Relaxed surfaces of ZnGa2S4 (Fd-3m)

Miller indices refer to the conventional cell with roughly a = 10.1 Å. A slab's termination, or an adsorbate's site, needn't be the most stable one. Unless it was free, the lattice is the bulk crystal's, which may come from another functional.

A (111) slab (8 Ga, 16 S and 4 Zn atoms), relaxed in PBEsol with the first 11 atoms held:
28
Lattice="7.1329 0 0 -3.5665 6.1773 0 0 0 24.86" pbc="T T F"
S 1.783 3.089 11.194
S 3.684 0.068 11.29
S 7.016 0.068 11.29
S 5.35 2.953 11.29
Zn -1.783 5.148 12.066
Ga 5.35 1.03 12.794
Zn 1.783 3.089 13.522
S -0.117 1.991 14.298
S 3.684 1.991 14.298
S 1.783 5.283 14.298
S -1.783 5.148 14.394
Ga 1.783 3.089 6.831
S 1.783 1.188 8.447
S 0.137 4.039 8.447
S 3.429 4.039 8.447
Zn -1.783 5.148 8.377
S 5.35 1.03 8.546
Ga -0.052 2.029 9.869
Ga 3.618 2.029 9.869
Ga 1.783 5.208 9.869
Ga -1.783 3.093 15.821
Ga -3.563 6.175 15.821
Ga -0.004 6.175 15.821
Zn 1.783 3.089 16.975
S 5.35 1.03 17.068
S 1.783 0.88 17.181
S -0.129 4.193 17.181
S 3.696 4.193 17.181

A (211) slab (20 Ga, 40 S and 10 Zn atoms), relaxed in PBEsol with the first 22 atoms held:
70
Lattice="7.1329 0 0 0 17.472 0 0 0 24.371" pbc="T T F"
S 1.783 7.328 10.262
S 3.684 13.152 11.088
S 7.016 13.152 11.088
S 0.117 4.32 11.224
S 3.449 4.32 11.224
Ga 0 8.736 11.156
Ga 3.566 8.736 11.156
S 5.35 10.144 12.05
S 1.783 1.6 12.185
Ga 1.783 5.824 12.185
S 1.783 10.048 12.185
Zn 1.783 12.376 12.185
Ga 5.35 14.56 12.185
Zn 1.783 16.744 12.185
S 5.35 1.504 12.321
S 0.117 7.328 13.147
S 3.449 7.328 13.147
Ga 0 2.912 13.215
Ga 3.566 2.912 13.215
S 3.684 15.968 13.283
S 7.016 15.968 13.283
S 1.783 4.32 14.109
S 0.083 7.551 6.634
S 3.484 7.556 6.636
Ga 5.35 7.349 7.637
S 1.784 4.494 7.76
Zn 1.784 6.932 7.912
S 1.783 13.568 7.972
S 5.35 13.23 8.076
S 5.35 4.674 8.154
S 3.633 1.422 8.745
S 7.068 1.422 8.744
Ga 0.09 3.664 8.946
Ga 3.477 3.663 8.946
Zn 1.783 11.435 8.876
S 3.617 10.193 9.171
S 7.082 10.192 9.171
Ga 3.616 14.399 9.173
Ga 7.083 14.4 9.174
Ga 1.784 0.916 9.915
Ga 5.35 11.566 9.868
S 5.349 15.895 9.998
S 1.783 16.09 9.98
S 5.35 7.536 10.088
Zn 5.351 0.762 10.176
Zn 5.35 5.372 10.563
Zn 5.35 6.276 13.808
Zn 5.351 10.886 14.195
S 5.35 4.112 14.283
S 1.783 13.03 14.391
S 5.349 13.225 14.373
Ga 5.35 0.082 14.503
Ga 1.784 10.732 14.456
S 3.617 1.455 15.2
S 7.082 1.456 15.2
Ga 3.616 14.721 15.198
Ga 7.083 14.72 15.197
Ga 0.09 7.984 15.425
Ga 3.477 7.985 15.425
Zn 1.783 0.213 15.495
S 3.633 10.226 15.626
S 7.068 10.226 15.626
S 5.35 6.974 16.217
S 5.35 15.89 16.295
S 1.783 15.552 16.399
Zn 1.784 4.716 16.459
S 1.784 7.154 16.61
Ga 5.35 4.299 16.734
S 0.083 4.097 17.737
S 3.484 4.092 17.735

A (311) slab (32 Ga, 64 S and 16 Zn atoms), relaxed in PBEsol:
112
Lattice="12.3546 0 0 4.1182 13.6585 0 0 0 26.106" pbc="T T F"
S 7.195 1.682 7.268
S 10.222 11.695 7.264
S 8.477 4.983 7.506
S 9.44 8.228 7.503
S 1.444 1.452 7.611
S 3.462 8.252 7.613
S 4.255 11.835 7.809
S 2.181 4.861 7.877
Ga 7.677 6.988 7.897
Ga 10.527 13.588 8.308
Ga 10.242 6.221 8.604
Zn 11.886 1.952 8.678
Ga 3.89 6.193 8.74
Zn 13.913 8.89 8.665
Ga 4.917 9.797 8.719
Zn 9.338 10.311 8.742
Ga 3.051 2.756 8.767
Zn 7.278 3.298 8.77
Ga 6.121 13.099 8.757
S 10.206 0.585 9.127
S 13.359 10.981 9.104
S 4.132 0.609 9.151
S 12.35 7.294 9.247
S 6.031 7.495 9.242
S 7.042 10.871 9.227
S 5.045 4.105 9.261
S 11.381 4.14 9.264
Ga 15.285 12.198 9.762
Ga 13.403 5.225 9.966
S 11.337 13.352 10.595
S 9.417 6.467 10.779
S 10.329 9.887 10.831
S 4.113 10.091 10.84
S 5.092 13.244 10.83
S 8.313 3.119 10.867
S 2.129 3.185 10.866
S 3.056 6.387 10.874
Ga 12.315 11.178 11.237
Zn 5.082 0.325 11.272
Ga 9.264 0.958 11.283
Zn 7.221 7.137 11.251
Ga 10.339 4.283 11.528
Ga 11.366 7.786 11.497
Ga 4.182 4.284 11.601
Ga 6.171 11.212 11.574
Zn 3.077 8.403 12.009
S 14.251 12.468 11.987
Zn 1.107 1.506 12.118
S 12.281 5.608 12.114
S 11.224 2.184 12.282
S 13.231 9.075 12.255
S 6.13 5.473 12.411
S 7.199 9.141 12.382
S 5.144 2.282 12.491
S 8.126 12.327 12.459
Ga 9.26 10.296 13.026
Ga 7.213 3.363 13.08
S 8.347 1.331 13.647
S 11.328 11.377 13.615
S 9.274 4.518 13.724
S 10.343 8.185 13.695
S 5.248 11.475 13.824
S 3.242 4.584 13.851
S 4.192 8.05 13.992
Zn 15.366 12.153 13.988
S 2.221 1.191 14.119
Zn 13.396 5.256 14.097
Ga 10.302 2.447 14.532
Ga 12.291 9.375 14.505
Ga 5.107 5.872 14.609
Ga 6.134 9.376 14.578
Ga 7.208 12.7 14.823
Zn 11.39 13.334 14.834
Ga 4.158 2.481 14.869
Zn 9.252 6.521 14.855
S 13.417 7.271 15.232
S 8.16 10.54 15.238
S 14.343 10.474 15.24
S 11.38 0.415 15.276
S 12.36 3.567 15.266
S 6.144 3.772 15.275
S 7.056 7.192 15.326
S 5.135 0.306 15.511
Ga 3.07 8.434 16.14
Ga 1.188 1.461 16.344
S 5.091 9.519 16.842
S 11.428 9.554 16.845
S 9.431 2.788 16.879
S 10.442 6.163 16.864
S 4.123 6.364 16.859
S 3.114 2.678 17.001
S 12.341 13.05 16.955
S 6.267 13.074 16.979
Ga 10.352 0.56 17.349
Zn 9.195 10.361 17.336
Ga 13.422 10.902 17.339
Zn 7.134 3.348 17.364
Ga 11.556 3.862 17.387
Zn 2.56 4.769 17.441
Ga 12.583 7.465 17.366
Zn 4.586 11.706 17.428
Ga 6.231 7.437 17.502
Ga 5.946 0.071 17.798
Ga 8.796 6.671 18.209
S 14.292 8.798 18.229
S 12.218 1.823 18.296
S 13.011 5.407 18.493
S 15.029 12.207 18.495
S 7.033 5.43 18.603
S 7.996 8.675 18.6
S 6.251 1.964 18.842
S 9.278 11.977 18.838

A (210) slab (20 Ga, 40 S and 10 Zn atoms), relaxed in PBEsol with the first 23 atoms held:
70
Lattice="10.0875 0 0 -5.0437 11.2781 0 0 0 25.3665" pbc="T T F"
Zn 3.783 6.203 10.954
S 0.083 10.113 11.407
Ga 0 4.511 11.518
S 7.649 4.623 11.481
Ga 2.522 10.15 11.518
S 2.439 4.4 11.555
S 4.961 10.187 11.63
Zn 6.305 2.82 12.082
S -0.083 6.73 12.535
Ga 0 1.128 12.646
S 2.439 1.239 12.609
Ga -2.522 6.767 12.646
S 7.649 1.017 12.683
S 5.127 6.804 12.757
Zn -1.261 10.714 13.21
S 0.083 3.346 13.663
S 2.605 9.134 13.737
Ga 2.522 3.383 13.774
S -2.605 8.911 13.811
Ga 5.044 9.023 13.774
S 4.961 3.421 13.885
Zn 1.261 7.331 14.338
S 4.961 11.241 14.791
S -2.906 6.815 6.714
S 2.878 7.042 6.775
Ga 5.12 7.235 7.404
S 7.271 3.581 7.893
S 2.9 3.335 8.022
Zn 1.982 5.393 8.044
S 4.838 9.407 7.984
S 0.23 9.041 8.119
Ga 2.577 8.865 8.297
Ga 5.087 3.66 8.638
Ga -2.39 5.861 8.729
S 2.683 0.174 9.019
S -0.001 5.676 9.241
Zn 8.221 2.079 9.266
S 5.234 5.833 9.298
Ga -0.101 11.038 9.335
S 2.295 11.274 9.263
Zn -3.715 9.696 9.776
Ga 2.558 2.216 10.272
S 4.969 2.16 10.341
S -2.406 7.786 10.32
Ga -0.025 7.895 10.294
S 2.425 7.974 10.44
S 0.065 2.317 10.458
Ga 7.468 0.017 14.841
S 2.613 5.55 14.825
S 5.099 0.179 14.914
Ga 5.065 5.476 14.9
S 7.447 5.761 15.03
Zn -0.985 4.057 15.682
Ga -2.454 7.996 15.928
S 7.466 2.282 16.006
S 5.202 7.967 16.048
S 2.844 2.173 16.139
S -0.09 7.657 16.204
Ga -0.124 9.872 16.489
Zn 1.414 0.424 16.663
Ga 2.317 4.338 16.807
Ga 5.195 2.559 16.923
S 2.16 10.158 17.061
S 4.625 4.769 17.241
Zn 4.432 9.673 17.253
S -2.235 9.887 17.382
S 0.25 4.436 17.542
Ga 7.726 0.993 17.919
S 9.888 0.294 18.426
S 5.772 1.555 18.867
